Relaxed structures from a DFT study of the aqueous equilibrium [Ru(H2O)6]³⁺ + C3H3NS ⇌ [Ru(C3H3NS)(H2O)5]³⁺ + H2O; ligand, in any protonation state: thiazole

They can include metastable forms and fragments. Learned potentials proposed many of the starting structures.

A dissolved species (3 C, 13 H, 1 N, 5 O, 1 Ru and 1 S atoms, charge +3, doublet), relaxed in B3LYP-D4 in a continuum of water:
24
pbc="F F F"
Ru -0.262 -0.69 -0.003
C 1.032 3.355 -0.434
C 0.739 2.08 -0.819
N 0.258 1.285 0.206
C 0.187 1.937 1.355
S 0.698 3.552 1.241
H 1.419 4.172 -1.041
H 0.849 1.665 -1.82
H -0.166 1.488 2.285
O -0.82 -2.728 -0.243
O -1.348 -0.318 -1.678
O -1.949 -0.435 1.114
O 1.404 -1.019 -1.127
O 0.76 -1.149 1.687
H -0.082 -3.343 -0.403
H -1.315 -3.102 0.508
H -1.016 0.286 -2.367
H -1.716 -1.103 -2.125
H -2.385 0.437 1.123
H -2.648 -1.105 1.003
H 2.218 -0.516 -0.943
H 1.662 -1.948 -1.271
H 0.872 -2.098 1.88
H 1.609 -0.705 1.872

A dissolved species (3 C, 13 H, 1 N, 5 O, 1 Ru and 1 S atoms, charge +3, doublet), relaxed in B3LYP-D4 in a continuum of water:
24
pbc="F F F"
Ru 0.656 0.358 -0.012
C -3.286 -1.253 0.073
C -2.294 -0.336 0.261
N -1.049 -0.769 -0.163
C -1.088 -1.992 -0.668
S -2.641 -2.675 -0.648
H -4.344 -1.164 0.318
H -2.401 0.656 0.696
H -0.214 -2.514 -1.059
O -0.278 2.082 -0.603
O 2.422 1.525 0.094
O 0.255 0.802 1.927
O 1.153 -0.037 -1.941
O 1.66 -1.319 0.602
H -1.104 2.021 -1.116
H 0.286 2.739 -1.052
H 3.211 1.06 0.425
H 2.346 2.333 0.632
H -0.451 0.344 2.418
H 0.242 1.742 2.185
H 1.23 -0.963 -2.239
H 1.915 0.453 -2.301
H 1.213 -1.921 1.225
H 2.56 -1.172 0.946

A dissolved species (3 C, 13 H, 1 N, 5 O, 1 Ru and 1 S atoms, charge +3, doublet), relaxed in B3LYP-D4 in a continuum of water:
24
pbc="F F F"
Ru 0.617 0.313 0.002
C -3.345 -1.19 -0.02
C -2.351 -0.276 0.155
N -1.091 -0.773 -0.133
C -1.117 -2.04 -0.521
S -2.681 -2.686 -0.56
H -4.416 -1.064 0.136
H -2.464 0.753 0.489
H -0.228 -2.608 -0.795
O -0.4 2.057 -0.546
O 2.37 1.411 0.129
O 0.169 0.725 1.935
O 1.031 -0.112 -1.937
O 1.643 -1.423 0.558
H -0.912 1.987 -1.372
H 0.179 2.832 -0.664
H 3.126 1.017 0.598
H 2.314 2.345 0.4
H -0.001 1.652 2.183
H 0.715 0.317 2.632
H 1.74 -0.754 -2.129
H 1.117 0.632 -2.561
H 1.375 -1.793 1.419
H 2.611 -1.323 0.604

A dissolved species (3 C, 13 H, 1 N, 5 O, 1 Ru and 1 S atoms, charge +3, doublet), relaxed in B3LYP-D4 in a continuum of water:
24
pbc="F F F"
Ru -0.078 -0.389 -0.562
C 0.46 2.34 2.632
C 0.187 1.933 1.361
N 0.259 0.56 1.196
C 0.581 -0.073 2.316
S 0.818 0.977 3.622
H 0.472 3.354 3.03
H -0.073 2.567 0.516
H 0.69 -1.155 2.391
O 0.595 1.289 -1.62
O -0.754 -2.066 0.487
O -0.409 -1.369 -2.357
O -1.947 0.395 -0.599
O 1.798 -1.157 -0.497
H 0.56 1.19 -2.589
H 1.51 1.555 -1.418
H -0.919 -2.846 -0.072
H -1.575 -1.926 0.993
H -1.001 -2.143 -2.357
H -0.626 -0.837 -3.144
H -2.701 -0.215 -0.506
H -2.162 1.042 -1.295
H 2.417 -0.915 -1.21
H 1.899 -2.11 -0.318

A dissolved species (3 C, 13 H, 1 N, 5 O, 1 Ru and 1 S atoms, charge +3, doublet), relaxed in B3LYP-D4 in a continuum of water:
24
pbc="F F F"
Ru -0.507 0.51 0.164
C 2.376 -2.606 -0.292
C 1.231 -2.006 0.14
N 1.097 -0.694 -0.277
C 2.12 -0.296 -1.017
S 3.295 -1.502 -1.237
H 2.718 -3.623 -0.106
H 0.455 -2.46 0.756
H 2.205 0.704 -1.442
O 0.708 2.092 0.588
O -0.581 1.127 -1.766
O -1.773 -1.029 -0.258
O -0.477 -0.015 2.126
O -2.161 1.75 0.652
H 1.605 1.926 0.932
H 0.324 2.812 1.122
H -0.471 0.477 -2.484
H -1.321 1.714 -2.005
H -2.712 -0.802 -0.386
H -1.532 -1.669 -0.953
H -1.182 0.369 2.678
H -0.363 -0.945 2.395
H -2.046 2.687 0.411
H -3.009 1.479 0.258

A dissolved species (3 C, 13 H, 1 N, 5 O, 1 Ru and 1 S atoms, charge +3, doublet), relaxed in B3LYP-D4 in a continuum of water:
24
pbc="F F F"
Ru 0.214 -0.316 -0.634
C -1.162 1.902 2.742
C -0.553 1.686 1.542
N -0.625 0.374 1.108
C -1.276 -0.401 1.961
S -1.833 0.433 3.331
H -1.247 2.834 3.298
H -0.04 2.429 0.933
H -1.443 -1.467 1.806
O -1.424 -1.446 -1.077
O -0.569 1.213 -1.717
O 1.067 -1.006 -2.455
O 1.887 0.783 -0.257
O 0.995 -1.893 0.373
H -2.297 -1.186 -0.729
H 1.359 -1.756 1.267
H 0.846 -1.927 -2.682
H -0.549 2.125 -1.375
H 2.671 0.59 -0.804
H 1.612 -2.468 -0.116
H -0.319 1.244 -2.659
H 2.037 -0.948 -2.507
H -1.546 -1.688 -2.013
H 2.195 0.89 0.662

A dissolved species (3 C, 13 H, 1 N, 5 O, 1 Ru and 1 S atoms, charge +3, doublet), relaxed in B3LYP-D4 in a continuum of water:
24
pbc="F F F"
Ru 0.394 -0.175 -0.611
C -1.793 0.413 2.999
C -1.226 -0.271 1.965
N -0.558 0.538 1.062
C -0.611 1.817 1.399
S -1.478 2.095 2.832
H -2.369 0.019 3.835
H -1.257 -1.347 1.804
H -0.146 2.616 0.821
O -1.233 -1.259 -1.15
O -0.342 1.421 -1.66
O 1.413 -0.879 -2.333
O 2.074 0.876 -0.171
O 1.16 -1.796 0.374
H -2.08 -1.188 -0.675
H 1.289 -1.743 1.339
H 1.033 -0.587 -3.18
H -0.219 1.397 -2.626
H 2.017 1.829 0.025
H 1.974 -2.179 0
H -1.262 1.701 -1.496
H 1.483 -1.848 -2.397
H -1.096 -2.194 -1.39
H 2.834 0.743 -0.768

A dissolved species with 12 outer waters (3 C, 37 H, 1 N, 17 O, 1 Ru and 1 S atoms, charge +3, doublet), relaxed in B3LYP-D4 in a continuum of water:
60
pbc="F F F"
Ru 0.207 0.686 0.298
C -0.021 4.527 2.106
C -0.179 3.578 1.141
N 0.277 2.327 1.514
C 0.78 2.313 2.736
S 0.723 3.832 3.495
H -0.296 5.58 2.072
H -0.617 3.721 0.156
H 1.191 1.424 3.211
O 0.704 1.881 -1.34
O -0.204 -0.45 2.013
O 0.14 -0.968 -0.924
O -1.786 1.007 0.04
O 2.204 0.39 0.519
H -0.02 2.266 -1.915
H 1.394 1.45 -1.897
H 0.127 -1.388 2.001
H -1.187 -0.51 2.151
H -0.358 -1.778 -0.621
H -0.079 -0.82 -1.881
H -2.354 0.519 0.706
H -2.158 0.866 -0.879
H 2.638 0.356 -0.376
H 2.511 -0.432 1.044
O -2.871 -0.412 1.954
H -3.461 -0.055 2.663
H -3.247 -1.267 1.644
O 2.898 0.491 -2.077
H 2.852 -0.345 -2.566
H 3.731 0.94 -2.369
O -1.113 -3.182 -0.15
H -2.048 -3.095 0.163
H -1.111 -3.895 -0.807
O -1.239 3.017 -2.722
H -1.906 2.294 -2.761
H -1.024 3.22 -3.646
O 5.157 1.829 -2.77
H 5.97 1.312 -2.651
H 5.185 2.116 -3.697
O 3.033 -1.721 1.726
H 3.615 -2.129 1.041
H 2.243 -2.303 1.788
O -0.529 -0.611 -3.506
H 0.024 0.015 -4.003
H -0.552 -1.42 -4.043
O -4.4 0.677 3.928
H -4.447 0.131 4.729
H -5.327 0.831 3.683
O 0.606 -3.013 1.932
H 0.356 -3.559 2.693
H 0.001 -3.267 1.191
O -2.669 0.705 -2.433
H -2.044 0.116 -2.916
H -3.567 0.407 -2.642
O -3.634 -2.828 0.864
H -3.895 -3.528 1.485
H -4.362 -2.778 0.222
O 4.67 -2.66 -0.285
H 5.306 -3.345 -0.026
H 4.161 -3.062 -1.007
